Relaxed structures from a DFT study of these cases:
- atomic H on the Nb(110) surface; 1.6 H atoms/nm²
- subsurface interstitial H under the Nb(110) surface; 1.6 H atoms/nm²
- inward diffusion of H at the Nb(110) surface; 1.6 H atoms/nm²
- outward diffusion of H at the Nb(110) surface; 1.6 H atoms/nm²
- the transition state for diffusion of H into the Nb(110) surface; 1.6 H atoms/nm²

They can include metastable forms, forms that only their symmetry keeps from distorting, and reference structures, such as a clean host or a free molecule. Many lattices were held, and may come from another functional. Learned potentials proposed many of the starting structures, and made any amorphous part.

A slab (1 H and 48 Nb atoms), relaxed in rev-vdW-DF2 with the first 16 atoms held:
49
Lattice="8.0564 0 0 -2.6855 7.5957 0 0 0 25.1" pbc="T T F"
Nb 4.028 0 5.5
Nb 6.714 0.949 5.5
Nb 1.343 1.899 5.5
Nb 4.028 2.848 5.5
Nb -1.343 3.798 5.5
Nb 1.343 4.747 5.5
Nb 4.028 5.697 5.5
Nb -1.343 6.646 5.5
Nb 0 0 7.826
Nb 2.686 0.949 7.826
Nb 5.371 1.899 7.826
Nb 0 2.848 7.826
Nb 2.686 3.798 7.826
Nb 5.371 4.747 7.826
Nb 0 5.697 7.826
Nb 2.686 6.646 7.826
Nb -1.343 6.644 10.149
Nb 4.029 0.002 10.151
Nb 6.715 0.949 10.154
Nb 1.347 1.899 10.151
Nb 4.029 2.848 10.156
Nb 6.713 3.793 10.151
Nb 1.343 4.748 10.154
Nb 4.026 5.693 10.151
Nb 2.685 0.943 12.481
Nb 5.369 1.899 12.481
Nb 0.006 2.842 12.475
Nb 2.691 3.793 12.481
Nb 5.371 4.741 12.478
Nb 0.003 5.691 12.465
Nb 2.683 6.646 12.475
Nb 5.37 7.592 12.464
Nb 6.727 0.941 14.797
Nb 1.35 1.895 14.802
Nb 4.035 2.847 14.829
Nb -1.336 3.788 14.81
Nb 1.34 4.751 14.798
Nb 4.026 5.694 14.81
Nb -1.344 6.634 14.794
Nb 1.346 7.594 14.802
Nb 2.67 0.916 17.04
Nb 0.017 2.842 17.042
Nb 5.406 4.784 17.042
Nb 2.685 6.652 17.042
Nb 5.38 1.91 17.088
Nb 2.704 3.802 17.088
Nb 0.009 5.669 17.064
Nb 5.353 7.587 17.064
H 3.661 2.317 18.132

A slab (1 H and 48 Nb atoms), relaxed in rev-vdW-DF2 with the first 16 atoms held:
49
Lattice="8.0564 0 0 -2.6855 7.5957 0 0 0 25.1" pbc="T T F"
Nb 4.028 0 5.5
Nb 6.714 0.949 5.5
Nb 1.343 1.899 5.5
Nb 4.028 2.848 5.5
Nb -1.343 3.798 5.5
Nb 1.343 4.747 5.5
Nb 4.028 5.697 5.5
Nb -1.343 6.646 5.5
Nb 0 0 7.826
Nb 2.686 0.949 7.826
Nb 5.371 1.899 7.826
Nb 0 2.848 7.826
Nb 2.686 3.798 7.826
Nb 5.371 4.747 7.826
Nb 0 5.697 7.826
Nb 2.686 6.646 7.826
Nb 1.339 1.897 10.149
Nb 1.353 4.75 10.149
Nb 4.033 0.001 10.151
Nb 6.712 0.948 10.153
Nb 4.031 2.849 10.151
Nb -1.338 3.797 10.151
Nb 4.037 5.698 10.153
Nb -1.339 6.646 10.15
Nb 0.01 0 12.482
Nb 2.694 0.949 12.469
Nb 5.381 1.9 12.478
Nb 0.015 2.848 12.455
Nb 2.691 3.8 12.455
Nb 5.381 4.748 12.478
Nb 0.011 5.698 12.469
Nb 2.696 6.647 12.482
Nb 6.724 0.938 14.813
Nb 1.352 1.9 14.797
Nb 4.006 2.83 14.788
Nb -1.292 3.815 14.789
Nb 1.363 4.747 14.796
Nb 4.049 5.708 14.814
Nb -1.323 6.648 14.81
Nb 1.354 7.593 14.81
H 5.384 3.32 16.04
Nb 0.025 0.026 17.068
Nb 2.728 0.949 17.085
Nb 5.369 1.772 17.139
Nb 0.053 2.872 17.056
Nb 2.67 3.771 17.056
Nb 5.408 4.87 17.139
Nb -0.008 5.693 17.084
Nb 2.697 6.619 17.068

A slab (1 H and 48 Nb atoms), relaxed in rev-vdW-DF2 with the first 16 atoms held:
49
Lattice="8.0564 0 0 -2.6855 7.5957 0 0 0 25.1" pbc="T T F"
Nb 4.028 0 5.5
Nb 6.714 0.949 5.5
Nb 1.343 1.899 5.5
Nb 4.028 2.848 5.5
Nb -1.343 3.798 5.5
Nb 1.343 4.747 5.5
Nb 4.028 5.697 5.5
Nb -1.343 6.646 5.5
Nb 0 0 7.826
Nb 2.686 0.949 7.826
Nb 5.371 1.899 7.826
Nb 0 2.848 7.826
Nb 2.686 3.798 7.826
Nb 5.371 4.747 7.826
Nb 0 5.697 7.826
Nb 2.686 6.646 7.826
Nb 4.008 0.005 10.147
Nb -1.333 3.782 10.147
Nb 4.026 5.695 10.137
Nb 6.714 0.946 10.154
Nb 1.347 1.906 10.154
Nb 4.03 2.851 10.157
Nb 1.343 4.751 10.157
Nb -1.347 6.647 10.154
Nb 0.039 0.061 12.477
Nb 2.683 0.97 12.489
Nb 5.366 1.882 12.486
Nb 0.014 2.857 12.489
Nb 2.679 3.795 12.494
Nb 5.405 4.691 12.469
Nb -0.02 5.691 12.486
Nb 2.615 6.663 12.469
H 4.363 6.176 13.08
Nb 4.018 0.01 14.842
Nb 6.706 0.964 14.845
Nb 1.341 1.91 14.84
Nb 4.021 2.855 14.842
Nb -1.343 3.8 14.842
Nb 1.338 4.752 14.842
Nb -1.34 6.653 14.845
Nb 4.014 5.691 14.9
Nb 8.05 0.012 17.089
Nb 2.679 0.958 17.091
Nb 5.364 1.911 17.085
Nb -0.009 2.859 17.091
Nb 2.676 3.806 17.104
Nb 5.37 4.749 17.111
Nb -0.006 5.708 17.085
Nb 2.668 6.659 17.11

A slab (1 H and 48 Nb atoms), relaxed in rev-vdW-DF2 with the first 16 atoms held:
49
Lattice="8.0564 0 0 -2.6855 7.5957 0 0 0 25.1" pbc="T T F"
Nb 4.028 0 5.5
Nb 6.714 0.949 5.5
Nb 1.343 1.899 5.5
Nb 4.028 2.848 5.5
Nb -1.343 3.798 5.5
Nb 1.343 4.747 5.5
Nb 4.028 5.697 5.5
Nb -1.343 6.646 5.5
Nb 0 0 7.826
Nb 2.686 0.949 7.826
Nb 5.371 1.899 7.826
Nb 0 2.848 7.826
Nb 2.686 3.798 7.826
Nb 5.371 4.747 7.826
Nb 0 5.697 7.826
Nb 2.686 6.646 7.826
Nb 6.723 0.949 10.143
Nb 1.335 1.899 10.143
Nb 4.031 2.85 10.152
Nb -1.335 3.803 10.154
Nb 1.344 4.756 10.16
Nb 4.027 5.688 10.16
Nb -1.35 6.641 10.154
Nb 1.34 7.594 10.152
Nb 2.627 0.936 12.44
Nb 5.429 1.911 12.439
Nb 0.013 2.86 12.482
Nb 2.678 3.809 12.482
Nb 5.378 4.741 12.491
Nb -0.007 5.702 12.49
Nb 2.692 6.634 12.482
Nb 5.357 7.582 12.482
H 4.029 1.423 13.646
Nb 6.721 0.946 14.841
Nb 1.334 1.9 14.842
Nb 6.711 3.801 14.838
Nb 1.339 4.735 14.844
Nb 4.031 5.707 14.845
Nb -1.342 6.641 14.837
Nb 4.027 2.894 14.871
Nb 1.343 7.548 14.871
Nb 0.01 0.003 17.083
Nb 2.684 0.946 17.084
Nb 5.37 1.9 17.084
Nb -0.013 2.844 17.083
Nb 2.679 3.813 17.109
Nb 5.369 4.751 17.1
Nb 0 5.692 17.101
Nb 2.689 6.629 17.11

A slab (1 H and 48 Nb atoms), relaxed in rev-vdW-DF2 with the first 16 atoms held:
49
Lattice="8.0564 0 0 -2.6855 7.5957 0 0 0 25.1" pbc="T T F"
Nb 4.028 0 5.5
Nb 6.714 0.949 5.5
Nb 1.343 1.899 5.5
Nb 4.028 2.848 5.5
Nb -1.343 3.798 5.5
Nb 1.343 4.747 5.5
Nb 4.028 5.697 5.5
Nb -1.343 6.646 5.5
Nb 0 0 7.826
Nb 2.686 0.949 7.826
Nb 5.371 1.899 7.826
Nb 0 2.848 7.826
Nb 2.686 3.798 7.826
Nb 5.371 4.747 7.826
Nb 0 5.697 7.826
Nb 2.686 6.646 7.826
Nb 6.709 0.94 10.147
Nb 1.347 1.89 10.134
Nb 6.707 3.798 10.134
Nb 4.03 0 10.158
Nb 4.034 2.849 10.159
Nb 1.346 4.749 10.154
Nb 4.03 5.697 10.159
Nb -1.342 6.649 10.159
Nb -0.006 2.831 12.395
Nb 2.694 0.942 12.486
Nb 5.376 1.894 12.481
Nb 2.702 3.795 12.475
Nb 5.369 4.747 12.487
Nb 0 5.706 12.475
Nb 2.691 6.646 12.496
Nb -2.685 7.593 12.482
H 0.358 3.339 14.18
Nb 4.044 0.004 14.842
Nb 6.72 0.943 14.827
Nb 4.022 2.84 14.835
Nb 1.385 4.792 14.849
Nb 4.041 5.702 14.843
Nb -1.334 6.627 14.835
Nb 1.373 1.852 14.855
Nb 6.674 3.8 14.856
Nb 0.019 0.002 17.081
Nb 2.703 0.915 17.111
Nb 5.386 1.904 17.081
Nb 0.009 2.841 17.105
Nb 2.689 3.794 17.086
Nb 5.352 4.738 17.112
Nb 0.015 5.686 17.086
Nb 2.708 6.657 17.108

A slab (1 H and 48 Nb atoms), relaxed in rev-vdW-DF2 with the first 16 atoms held:
49
Lattice="8.0564 0 0 -2.6855 7.5957 0 0 0 25.1" pbc="T T F"
Nb 4.028 0 5.5
Nb 6.714 0.949 5.5
Nb 1.343 1.899 5.5
Nb 4.028 2.848 5.5
Nb -1.343 3.798 5.5
Nb 1.343 4.747 5.5
Nb 4.028 5.697 5.5
Nb -1.343 6.646 5.5
Nb 0 0 7.826
Nb 2.686 0.949 7.826
Nb 5.371 1.899 7.826
Nb 0 2.848 7.826
Nb 2.686 3.798 7.826
Nb 5.371 4.747 7.826
Nb 0 5.697 7.826
Nb 2.686 6.646 7.826
Nb -1.343 3.8 10.149
Nb 4.03 5.697 10.149
Nb 6.711 0.951 10.153
Nb 1.34 1.896 10.153
Nb 4.029 2.849 10.155
Nb 1.345 4.745 10.153
Nb -1.345 6.643 10.153
Nb 1.341 7.592 10.153
Nb 2.679 0.942 12.473
Nb 5.366 1.903 12.473
Nb 0.015 2.842 12.466
Nb 2.69 3.795 12.473
Nb 5.369 4.746 12.473
Nb -0.002 5.694 12.478
Nb 2.674 6.658 12.466
Nb 5.368 7.593 12.478
Nb 6.711 0.962 14.811
Nb 1.34 1.885 14.814
Nb 3.995 2.803 14.813
Nb -1.278 3.777 14.804
Nb 1.354 4.75 14.811
Nb 3.985 5.752 14.804
Nb -1.349 6.64 14.826
Nb 1.328 7.59 14.814
H 5.068 4.321 15.402
Nb 2.675 0.937 17.081
Nb 5.361 1.875 17.078
Nb 0.006 2.868 17.072
Nb 2.664 3.783 17.078
Nb -0.011 5.688 17.074
Nb 2.7 6.661 17.072
Nb 5.364 7.584 17.074
Nb 5.368 4.746 17.179
